Relaxed point defects in Co2BeSi (Fm-3m)

Each is one defect in a periodic cell, named by the atoms that it adds and removes. Nearby atoms may have rearranged, and its site needn't be the most stable one. Unless it was free, the lattice is the bulk crystal's, which may come from another functional.

One interstitial H atom (Be4Co8HSi4), relaxed in PBEsol with the lattice free:
17
Lattice="0 -0.0081 -5.2525 5.2469 0 0 5.2469 -5.5541 -5.2603" pbc="T T T"
Si 7.874 -5.54 -10.46
Co 6.552 -4.191 -9.134
Co 9.196 -4.191 -9.134
Si 2.627 -2.783 -7.839
H 5.25 -4.041 -7.45
Co 3.94 -4.169 -6.529
Co 6.56 -4.169 -6.529
Co 1.331 -1.4 -6.502
Co 3.922 -1.4 -6.502
Si 5.25 -2.78 -5.189
Be 7.874 -2.826 -5.206
Be 5.25 -0.022 -5.195
Co 1.343 -1.406 -3.921
Co 3.911 -1.406 -3.921
Be 5.25 -2.576 -2.619
Si 5.25 -0.17 -2.614
Be 2.627 -0.02 -2.579
